Relaxed structures from a DFT study of N on As's site at the coherent twin boundary on (111) in GaAs (F-43m); a rotation twin

They can include metastable forms, forms that only their symmetry keeps from distorting, and reference structures, such as a clean host or a free molecule. Many lattices were held, and may come from another functional. Learned potentials proposed many of the starting structures, and made any amorphous part.

A periodic cell with the fault and a point defect at one site (119 As, 120 Ga and 1 N atoms), relaxed in r2SCAN:
240
Lattice="12.0318 -6.9465 0 0 13.8931 0 0 0 32.7749" pbc="T T T"
Ga 10.041 -3.482 0.024
Ga 0.004 0.002 0.008
Ga 4.008 0.002 0.008
Ga 2.006 3.47 0.008
Ga 6.002 3.465 0.025
Ga 2.006 10.436 0.024
As 6.023 -3.476 2.451
As 10.054 -3.489 2.492
As 0.002 0.001 2.47
As 4.01 0.001 2.47
As 8.027 -0.004 2.451
As 2.006 3.472 2.47
As 5.989 3.457 2.492
As 10.021 3.47 2.451
As 8.016 6.943 2.451
As 0.001 6.954 2.451
As 4.011 6.953 2.451
As 2.006 10.452 2.492
Ga 8.028 -4.636 3.275
Ga 6.023 -1.161 3.267
Ga 10.035 -1.16 3.274
Ga 2.006 -1.116 3.337
Ga 0.037 2.295 3.338
Ga 3.975 2.295 3.338
Ga 8.016 2.311 3.275
Ga 2.006 5.796 3.267
Ga 6.01 5.786 3.275
Ga 10.021 5.786 3.267
Ga 0 9.27 3.275
Ga 4.013 9.27 3.275
As 6.021 -1.161 5.714
As 10.035 -1.158 5.727
As 8.017 2.309 5.727
As 12.029 2.323 5.727
As 2.006 5.795 5.714
As 6.008 5.788 5.727
As 10.022 5.786 5.714
As 4.015 9.269 5.727
As 8.026 9.256 5.727
As 2.006 -1.099 5.822
As 0.051 2.286 5.822
As 3.96 2.286 5.822
Ga 4.016 -2.307 6.55
Ga 8.027 -2.318 6.536
Ga 6.012 1.15 6.549
Ga 10.027 1.158 6.549
Ga 0.01 4.631 6.55
Ga 4.002 4.631 6.549
Ga 8.017 4.628 6.536
Ga 12.028 4.64 6.55
Ga 2.007 8.11 6.536
Ga 6.017 8.104 6.549
Ga 10.032 8.096 6.55
Ga 2.006 1.158 6.928
As 10.133 -5.799 9.008
As 8.036 -2.323 9.003
As 3.967 -2.218 9.008
As 5.909 1.147 9.007
N 2.004 1.158 9.008
As 10.026 1.158 9.014
As 0.063 4.544 9.008
As 3.948 4.543 9.007
As 8.007 4.623 9.003
As 2.006 8.121 9.003
As 6.016 8.104 9.014
As 0.044 11.676 9.008
Ga 2.005 -0.799 9.694
Ga 0.311 2.136 9.694
Ga 3.699 2.135 9.693
Ga 8.079 -4.647 9.817
Ga 6.023 -1.162 9.817
Ga 10.069 -1.2 9.817
Ga 7.963 2.299 9.817
Ga 5.973 5.746 9.817
Ga 2.005 5.797 9.817
Ga 10.019 5.784 9.817
Ga 0.015 9.32 9.817
Ga 3.995 9.319 9.817
As 2.005 -1.092 12.181
As 0.058 2.282 12.181
As 3.953 2.282 12.18
As 6.012 -1.156 12.272
As 10.039 -1.162 12.266
As 8.012 2.307 12.265
As 12.029 2.328 12.265
As 2.005 5.784 12.272
As 6.004 5.785 12.265
As 10.031 5.791 12.272
As 4.014 9.274 12.266
As 8.031 9.253 12.265
Ga 10.065 -3.496 13.024
Ga 5.976 3.45 13.023
Ga 2.005 10.464 13.024
Ga 6.025 -3.469 13.083
Ga 0.012 0.007 13.086
Ga 3.998 0.007 13.086
Ga 8.021 -0.011 13.083
Ga 2.005 3.458 13.086
Ga 10.017 3.478 13.083
Ga 8.02 6.936 13.083
Ga 0.008 6.952 13.083
Ga 4.002 6.952 13.083
As 6.021 -3.475 15.539
As 10.048 -3.486 15.499
As 0.002 0.001 15.54
As 4.009 0.001 15.54
As 8.025 -0.003 15.539
As 2.005 3.471 15.54
As 5.995 3.461 15.498
As 10.022 3.471 15.539
As 8.017 6.943 15.539
As 0.001 6.951 15.539
As 4.01 6.951 15.539
As 2.005 10.444 15.499
Ga 8.038 -2.326 16.339
Ga 8.004 4.621 16.338
Ga 2.005 8.123 16.339
Ga 10.027 -5.79 16.353
Ga 4.011 -2.315 16.353
Ga 2.005 1.157 16.364
Ga 6.015 1.157 16.353
Ga 10.026 1.158 16.361
Ga 0.001 4.63 16.353
Ga 4.01 4.63 16.353
Ga 6.016 8.104 16.361
Ga 0 11.578 16.353
As 10.026 -5.788 18.812
As 4.01 -2.317 18.812
As 8.029 -2.321 18.803
As 2.005 1.157 18.821
As 6.016 1.158 18.812
As 10.026 1.157 18.819
As -0.001 4.631 18.812
As 4.012 4.63 18.812
As 8.013 4.626 18.803
As 2.005 8.113 18.803
As 6.016 8.104 18.819
As 0.001 11.577 18.812
Ga 8.022 -4.632 19.637
Ga 6.02 -1.161 19.625
Ga 10.027 -1.159 19.637
Ga -0.001 2.316 19.637
Ga 4.011 2.315 19.637
Ga 8.02 2.315 19.637
Ga 2.005 5.794 19.625
Ga 6.015 5.788 19.637
Ga 10.021 5.786 19.625
Ga 0 9.263 19.637
Ga 4.01 9.262 19.637
Ga 2.005 12.734 19.637
As 8.021 -4.632 22.094
As 2.005 -1.159 22.095
As 6.018 -1.16 22.087
As 10.026 -1.159 22.094
As -0.001 2.315 22.095
As 4.011 2.315 22.095
As 8.02 2.315 22.094
As 2.005 5.791 22.087
As 6.015 5.788 22.094
As 10.024 5.787 22.087
As 0 9.262 22.094
As 4.01 9.262 22.094
Ga 6.016 -3.473 22.921
Ga 10.026 -3.474 22.922
Ga 4.012 -0.002 22.919
Ga 8.02 -0.002 22.921
Ga 2.005 3.475 22.919
Ga 6.015 3.473 22.922
Ga 10.025 3.473 22.921
Ga 0 6.946 22.921
Ga 4.009 6.946 22.921
Ga 8.021 6.945 22.921
Ga 12.029 6.944 22.919
Ga 2.005 10.419 22.922
As 6.017 -3.473 25.394
As 10.027 -3.474 25.394
As 4.013 -0.001 25.394
As 8.021 -0.001 25.394
As 2.005 3.475 25.394
As 6.015 3.473 25.393
As 10.026 3.473 25.394
As 0.001 6.946 25.394
As 4.01 6.946 25.394
As 8.021 6.945 25.394
As 12.03 6.945 25.393
As 2.005 10.42 25.394
Ga 8.022 -4.631 26.218
Ga 2.006 -1.157 26.217
Ga 6.018 -1.159 26.222
Ga 10.028 -1.158 26.217
Ga 0.001 2.315 26.217
Ga 4.011 2.315 26.217
Ga 8.021 2.315 26.217
Ga 2.006 5.79 26.222
Ga 6.015 5.788 26.217
Ga 10.025 5.788 26.222
Ga 0 9.263 26.217
Ga 4.011 9.263 26.217
As 8.023 -4.632 28.675
As 2.005 -1.157 28.674
As 6.019 -1.16 28.682
As 10.028 -1.159 28.675
As 0 2.315 28.674
As 4.01 2.315 28.675
As 8.019 2.314 28.675
As 2.005 5.792 28.682
As 6.014 5.787 28.675
As 10.023 5.786 28.682
As 0 9.264 28.675
As 4.011 9.264 28.675
Ga 10.028 -5.789 29.499
Ga 4.01 -2.314 29.499
Ga 8.028 -2.319 29.502
Ga 2.006 1.158 29.496
Ga 6.015 1.157 29.5
Ga 10.027 1.158 29.492
Ga 0.001 4.629 29.499
Ga 4.01 4.63 29.5
Ga 8.015 4.627 29.503
Ga 2.006 8.111 29.502
Ga 6.016 8.104 29.492
Ga 0.001 11.579 29.499
As 10.027 1.158 31.948
As 6.016 8.104 31.948
As 10.029 -5.791 31.96
As 4.012 -2.313 31.96
As 8.034 -2.323 31.964
As 2.006 1.158 31.955
As 6.014 1.156 31.96
As 0.003 4.63 31.96
As 4.008 4.63 31.96
As 8.009 4.624 31.964
As 2.005 8.118 31.963
As -0.001 11.58 31.96
Ga 6.02 -3.474 32.771
Ga 8.025 -0.003 32.771
Ga 10.023 3.472 32.771
Ga 8.019 6.944 32.771
Ga 0.001 6.95 32.771
Ga 4.01 6.951 32.771

A periodic cell with the fault and a point defect at one site (119 As, 120 Ga and 1 N atoms), relaxed in r2SCAN:
240
Lattice="12.0318 -6.9465 0 0 13.8931 0 0 0 32.7749" pbc="T T T"
Ga 6.019 -3.468 0.001
Ga 10.032 -3.476 0.001
Ga 0 0 0
Ga 8.024 0 0
Ga 10.024 3.47 0.001
Ga 0.006 6.946 0
Ga 4.012 6.949 0
Ga 8.017 6.946 0.001
Ga 2.005 10.426 0.001
Ga 4.012 0.044 0.058
Ga 2.044 3.452 0.058
Ga 5.98 3.453 0.058
As 6.018 -3.472 2.454
As 10.027 -3.474 2.454
As 0.01 0.006 2.45
As 8.012 0.006 2.45
As 4.011 0.066 2.542
As 2.063 3.441 2.542
As 5.96 3.441 2.542
As 10.027 3.472 2.454
As 0.002 6.948 2.454
As 4.011 6.936 2.45
As 8.021 6.948 2.454
As 2.005 10.421 2.454
Ga 8.022 -4.63 3.275
Ga 2.019 -1.157 3.269
Ga 6.004 -1.157 3.269
Ga 10.019 -1.152 3.253
Ga 0.008 2.327 3.269
Ga 8.015 2.327 3.269
Ga 2 5.778 3.269
Ga 6.023 5.779 3.269
Ga 10.036 5.794 3.253
Ga 0.001 9.263 3.275
Ga 4.012 9.253 3.253
Ga 4.012 2.316 3.652
As 8.021 -4.631 5.727
As 10.014 -1.15 5.703
As 2.06 -1.066 5.712
As 5.961 -1.066 5.712
As 0.107 2.318 5.712
N 4.01 2.317 5.721
As 7.914 2.318 5.712
As 2.057 5.697 5.712
As 5.964 5.696 5.712
As 10.04 5.797 5.703
As 4.01 9.248 5.704
As -0.001 9.263 5.727
Ga 2.317 1.338 6.414
Ga 5.705 1.338 6.413
Ga 4.011 4.273 6.414
Ga 10.085 -5.778 6.532
Ga 7.984 -2.27 6.532
Ga 12.028 -2.312 6.509
Ga 9.968 1.168 6.532
Ga 8.026 4.634 6.509
Ga 5.995 8.05 6.532
Ga 2.026 8.05 6.532
Ga 0.038 11.624 6.532
Ga 4.011 11.574 6.509
As 2.067 1.194 8.917
As 5.954 1.194 8.917
As 4.011 4.561 8.917
As 10.041 -5.782 8.995
As 8.008 -2.306 8.995
As 12.02 -2.309 8.978
As 10.011 1.164 8.995
As 8.033 4.638 8.978
As 2.007 8.089 8.995
As 6.013 8.089 8.995
As 0.013 11.588 8.995
As 4.011 11.565 8.978
Ga 8.021 -4.631 9.804
Ga 10.018 -1.154 9.812
Ga 2.024 -1.129 9.773
Ga 5.996 -1.129 9.773
Ga 0.034 2.319 9.773
Ga 7.987 2.318 9.773
Ga 2.02 5.758 9.773
Ga 6.001 5.758 9.773
Ga 10.033 5.793 9.812
Ga -0.001 9.262 9.804
Ga 4.01 9.254 9.812
Ga 4.01 2.316 9.882
As 2.009 -1.143 12.24
As 6.012 -1.143 12.24
As 0.014 2.312 12.24
As 8.006 2.312 12.24
As 2.015 5.778 12.24
As 6.005 5.778 12.24
As 8.021 -4.631 12.259
As 10.026 -1.158 12.265
As 4.01 2.315 12.315
As 10.026 5.789 12.265
As -0.001 9.262 12.259
As 4.01 9.262 12.265
Ga 6.016 -3.463 13.068
Ga 10.035 -3.479 13.069
Ga 0.003 0.002 13.077
Ga 4.01 -0.007 13.096
Ga 8.016 0.002 13.077
Ga 1.998 3.476 13.096
Ga 6.021 3.476 13.096
Ga 10.016 3.467 13.069
Ga 0.009 6.941 13.069
Ga 4.01 6.942 13.077
Ga 8.011 6.941 13.069
Ga 2.004 10.431 13.069
As 6.015 -3.469 15.531
As 10.03 -3.475 15.531
As 0.001 0 15.536
As 8.02 0 15.536
As 10.023 3.471 15.531
As 0.003 6.944 15.531
As 4.01 6.945 15.536
As 8.017 6.944 15.531
As 2.005 10.424 15.531
As 4.01 -0.004 15.551
As 2.002 3.475 15.551
As 6.019 3.475 15.551
Ga 8.022 -2.317 16.355
Ga 12.028 -2.314 16.366
Ga 2.003 1.157 16.365
Ga 6.017 1.157 16.365
Ga 10.028 1.156 16.355
Ga 4.01 4.632 16.365
Ga 8.023 4.632 16.366
Ga 12.029 4.63 16.355
Ga 2.005 8.106 16.355
Ga 6.015 8.106 16.355
Ga 10.024 8.103 16.355
Ga 4.01 11.574 16.366
As 8.022 -2.317 18.816
As 12.03 -2.315 18.824
As 2.004 1.157 18.824
As 6.016 1.157 18.824
As 10.027 1.157 18.816
As 4.01 4.632 18.824
As 8.023 4.632 18.825
As 12.03 4.63 18.816
As 2.005 8.105 18.816
As 6.016 8.105 18.816
As 10.025 8.103 18.816
As 4.01 11.575 18.824
Ga 8.021 -4.632 19.641
Ga 12.029 -4.632 19.643
Ga 6.017 -1.159 19.642
Ga 10.024 -1.157 19.643
Ga 4.01 2.315 19.644
Ga 8.023 2.314 19.643
Ga 2.004 5.79 19.643
Ga 6.016 5.791 19.643
Ga 10.028 5.789 19.643
Ga -0.001 9.262 19.641
Ga 4.01 9.259 19.643
Ga 2.003 12.734 19.643
As 8.021 -4.631 22.1
As 6.017 -1.158 22.101
As 10.025 -1.157 22.101
As -0.001 2.314 22.101
As 4.01 2.315 22.101
As 8.022 2.314 22.101
As 2.006 5.79 22.101
As 6.015 5.79 22.101
As 10.027 5.789 22.101
As 0 9.262 22.1
As 4.011 9.261 22.101
As 2.003 12.735 22.101
Ga 6.015 -3.474 22.928
Ga 10.026 -3.473 22.928
Ga 4.01 -0.001 22.926
Ga 8.021 -0.001 22.933
Ga 2.004 3.473 22.926
Ga 6.016 3.473 22.927
Ga 10.026 3.473 22.928
Ga -0.001 6.946 22.928
Ga 4.01 6.947 22.933
Ga 8.021 6.946 22.928
Ga 12.03 6.946 22.934
Ga 2.005 10.419 22.928
As 6.016 -3.472 25.401
As 10.028 -3.474 25.401
As 4.011 0 25.399
As 8.025 -0.002 25.407
As 2.005 3.473 25.399
As 6.017 3.473 25.399
As 10.026 3.473 25.4
As 0.002 6.946 25.401
As 8.02 6.946 25.401
As 12.029 6.945 25.408
As 4.011 6.95 25.407
As 2.006 10.421 25.4
Ga 8.022 -4.631 26.222
Ga 2.007 -1.157 26.227
Ga 6.016 -1.157 26.226
Ga 10.033 -1.161 26.231
Ga 0.002 2.316 26.227
Ga 4.011 2.316 26.221
Ga 8.021 2.316 26.227
Ga 2.006 5.788 26.226
Ga 6.016 5.788 26.227
Ga 10.021 5.786 26.231
Ga 0.001 9.262 26.222
Ga 4.011 9.269 26.231
As 8.022 -4.631 28.677
As 2.006 -1.156 28.685
As 6.017 -1.156 28.685
As 10.039 -1.164 28.691
As 0.002 2.314 28.685
As 4.011 2.316 28.678
As 8.02 2.315 28.685
As 2.008 5.788 28.685
As 6.015 5.788 28.685
As 10.016 5.782 28.691
As 0.001 9.262 28.677
As 4.011 9.275 28.691
Ga 4.012 -2.299 29.525
Ga 8.025 -2.315 29.499
Ga 2.01 1.16 29.504
Ga 6.014 1.16 29.504
Ga 10.029 1.156 29.499
Ga 0.015 4.624 29.525
Ga 4.012 4.628 29.504
Ga 8.009 4.624 29.525
Ga 12.03 4.631 29.499
Ga 2.008 8.107 29.499
Ga 6.016 8.107 29.499
Ga 10.026 8.103 29.499
As 4.012 -2.284 31.993
As 8.027 -2.316 31.954
As 2.008 1.159 31.966
As 6.015 1.159 31.965
As 10.03 1.154 31.954
As 0.028 4.616 31.993
As 4.012 4.63 31.965
As 7.996 4.616 31.993
As 12.028 4.631 31.954
As 2.008 8.109 31.954
As 6.015 8.109 31.954
As 10.025 8.101 31.954

A periodic cell with the fault and a point defect at one site (119 As, 120 Ga and 1 N atoms), relaxed in r2SCAN:
240
Lattice="12.0318 -6.9465 0 0 13.8931 0 0 0 32.7749" pbc="T T T"
Ga 6.016 -3.469 0.001
Ga 10.031 -3.476 0
Ga 10.023 3.47 0
Ga 0.004 6.944 0.001
Ga 8.018 6.944 0
Ga 2.005 10.424 0
As 6.016 -3.465 2.461
As 10.033 -3.477 2.461
As -0.001 0 2.456
As 4.011 0 2.455
As 8.022 0 2.456
As 2.004 3.474 2.455
As 6.017 3.474 2.455
As 10.02 3.47 2.461
As 0.007 6.943 2.461
As 4.011 6.948 2.456
As 8.014 6.943 2.461
As 2.005 10.428 2.461
Ga 8.021 -4.63 3.273
Ga 10.029 -1.158 3.274
Ga 2.005 -1.147 3.289
Ga 6.017 -1.147 3.289
Ga 0.008 2.31 3.289
Ga 4.011 2.316 3.264
Ga 8.013 2.31 3.289
Ga 2.015 5.785 3.289
Ga 6.007 5.785 3.289
Ga 10.025 5.788 3.274
Ga 0 9.263 3.273
Ga 4.011 9.265 3.274
As 8.021 -4.63 5.727
As 10.028 -1.157 5.727
As 4.011 2.317 5.722
As 10.026 5.79 5.727
As 0 9.263 5.727
As 4.011 9.265 5.727
As 2.008 -1.138 5.751
As 6.013 -1.139 5.752
As 0.017 2.31 5.751
As 8.004 2.31 5.751
As 2.02 5.779 5.751
As 6.002 5.779 5.751
Ga 10.029 -5.786 6.551
Ga 4.011 -2.314 6.557
Ga 8.02 -2.312 6.551
Ga 2.038 1.178 6.61
Ga 5.984 1.178 6.609
Ga 10.024 1.16 6.551
Ga 0.001 4.632 6.557
Ga 4.011 4.595 6.609
Ga 8.022 4.633 6.557
Ga 2.007 8.103 6.551
Ga 6.015 8.103 6.551
Ga 0.002 11.581 6.551
As 10.027 -5.789 9.018
As 4.011 -2.304 9.021
As 8.023 -2.312 9.018
As 10.026 1.157 9.018
As 0.009 4.627 9.021
As 8.012 4.628 9.021
As 12.03 4.634 9.018
As 2.007 8.106 9.018
As 6.014 8.106 9.018
As 2.061 1.191 9.106
As 5.961 1.191 9.106
As 4.011 4.568 9.106
Ga 8.021 -4.63 9.835
Ga 10.035 -1.161 9.828
Ga 1.997 -1.147 9.838
Ga 6.023 -1.146 9.837
Ga 0.005 2.305 9.838
Ga 8.016 2.305 9.838
Ga 2.018 5.791 9.837
Ga 6.003 5.792 9.838
Ga 10.018 5.785 9.828
Ga 0 9.263 9.835
Ga 4.01 9.273 9.829
Ga 4.011 2.316 10.208
As 8.022 -4.63 12.286
As 10.038 -1.163 12.279
As 2.055 -1.064 12.281
As 5.967 -1.064 12.28
As 0.106 2.313 12.281
N 4.011 2.316 12.278
As 7.916 2.314 12.281
As 2.061 5.7 12.28
As 5.961 5.7 12.281
As 10.016 5.783 12.279
As 0 9.263 12.286
As 4.011 9.276 12.279
Ga 4.011 0.359 12.967
Ga 2.316 3.295 12.967
Ga 5.705 3.295 12.968
Ga 12.03 -6.947 13.081
Ga 10.082 -3.486 13.091
Ga 6 -3.418 13.09
Ga 8.023 0 13.081
Ga 9.971 3.461 13.091
Ga 0.04 6.906 13.09
Ga 4.01 6.949 13.081
Ga 7.982 6.906 13.091
Ga 2.021 10.475 13.091
As 6.02 -3.462 15.54
As 10.036 -3.482 15.54
As 0.005 0.002 15.54
As 8.017 0.003 15.54
As 4.012 0.067 15.455
As 2.064 3.44 15.455
As 5.959 3.44 15.455
As 10.019 3.465 15.54
As 0.012 6.943 15.54
As 4.011 6.94 15.54
As 8.01 6.944 15.54
As 2.003 10.431 15.54
Ga 4.011 -2.272 16.297
Ga 0.039 4.609 16.297
Ga 7.984 4.609 16.297
Ga 8.03 -2.31 16.356
Ga 10.026 1.147 16.356
Ga 2.017 1.164 16.36
Ga 6.005 1.164 16.36
Ga 4.011 4.617 16.36
Ga 12.024 4.636 16.356
Ga 2.015 8.108 16.356
Ga 6.007 8.108 16.356
Ga 10.028 8.094 16.357
As 4.011 -2.292 18.772
As 8.026 -2.318 18.812
As 2.007 1.157 18.814
As 6.015 1.157 18.814
As 10.03 1.153 18.812
As 0.022 4.617 18.773
As 4.011 4.628 18.814
As 8 4.617 18.772
As 12.027 4.629 18.812
As 2.007 8.107 18.812
As 6.015 8.108 18.812
As 10.024 8.099 18.812
Ga 8.022 -4.632 19.633
Ga 2.005 -1.159 19.626
Ga 6.016 -1.158 19.627
Ga 10.044 -1.169 19.612
Ga 0.001 2.313 19.626
Ga 4.01 2.314 19.637
Ga 8.021 2.313 19.626
Ga 2.007 5.787 19.627
Ga 6.015 5.787 19.626
Ga 10.009 5.777 19.612
Ga 0 9.261 19.633
Ga 4.011 9.28 19.612
As 6.016 -1.16 22.084
As 10.035 -1.164 22.075
As 0 2.315 22.084
As 4.011 2.313 22.093
As 8.022 2.314 22.084
As 2.005 5.786 22.084
As 6.017 5.787 22.084
As 10.019 5.782 22.075
As 0.001 9.26 22.089
As 4.011 9.269 22.075
As 8.022 9.26 22.089
As 2.007 12.733 22.084
Ga 10.027 -3.475 22.914
Ga 4.011 -0.003 22.916
Ga 8.026 -0.005 22.903
Ga 2.005 3.471 22.916
Ga 6.017 3.471 22.915
Ga 10.026 3.471 22.914
Ga 0.001 6.944 22.914
Ga 4.011 6.949 22.903
Ga 8.021 6.944 22.914
Ga 12.028 6.942 22.903
Ga 2.006 10.418 22.914
Ga 6.016 10.418 22.913
As 10.027 -3.475 25.386
As 4.011 -0.003 25.388
As 8.024 -0.003 25.379
As 2.005 3.472 25.388
As 6.017 3.472 25.387
As 10.027 3.472 25.386
As 0 6.944 25.386
As 4.011 6.947 25.379
As 8.022 6.944 25.386
As 12.031 6.943 25.379
As 2.006 10.418 25.386
As 6.016 10.418 25.386
Ga 8.022 -4.633 26.21
Ga 6.019 -1.159 26.209
Ga 10.027 -1.159 26.21
Ga 0 2.312 26.209
Ga 4.012 2.314 26.21
Ga 8.023 2.312 26.209
Ga 2.007 5.789 26.209
Ga 6.016 5.789 26.209
Ga 10.028 5.787 26.21
Ga 0.001 9.26 26.21
Ga 4.012 9.26 26.21
Ga 2.004 12.733 26.209
As 6.018 -1.16 28.668
As 10.027 -1.159 28.668
As -0.001 2.312 28.667
As 4.011 2.314 28.668
As 8.022 2.313 28.668
As 2.006 5.789 28.668
As 6.015 5.788 28.668
As 10.027 5.787 28.668
As 0 9.26 28.669
As 4.011 9.26 28.668
As 8.021 9.261 28.669
As 2.004 12.734 28.667
Ga 4.011 -2.316 29.488
Ga 8.023 -2.317 29.492
Ga 2.006 1.156 29.489
Ga 6.017 1.156 29.49
Ga 10.028 1.156 29.492
Ga 0.001 4.629 29.488
Ga 4.011 4.63 29.49
Ga 8.022 4.63 29.488
Ga 2.006 8.104 29.492
Ga 6.016 8.104 29.492
Ga 10.026 8.103 29.492
Ga 0 11.575 29.492
As 4.011 -2.316 31.947
As 2.005 1.157 31.949
As 6.016 1.157 31.949
As 0 4.63 31.947
As 4.011 4.63 31.949
As 8.021 4.63 31.947
As 8.024 -2.317 31.952
As 10.029 1.155 31.952
As 12.029 4.629 31.952
As 2.006 8.106 31.952
As 6.015 8.107 31.952
As 10.024 8.102 31.952
Ga 0 0 32.771
Ga 4.011 -0.001 32.77
Ga 8.021 0 32.771
Ga 2.005 3.473 32.77
Ga 6.017 3.473 32.77
Ga 4.011 6.946 32.771
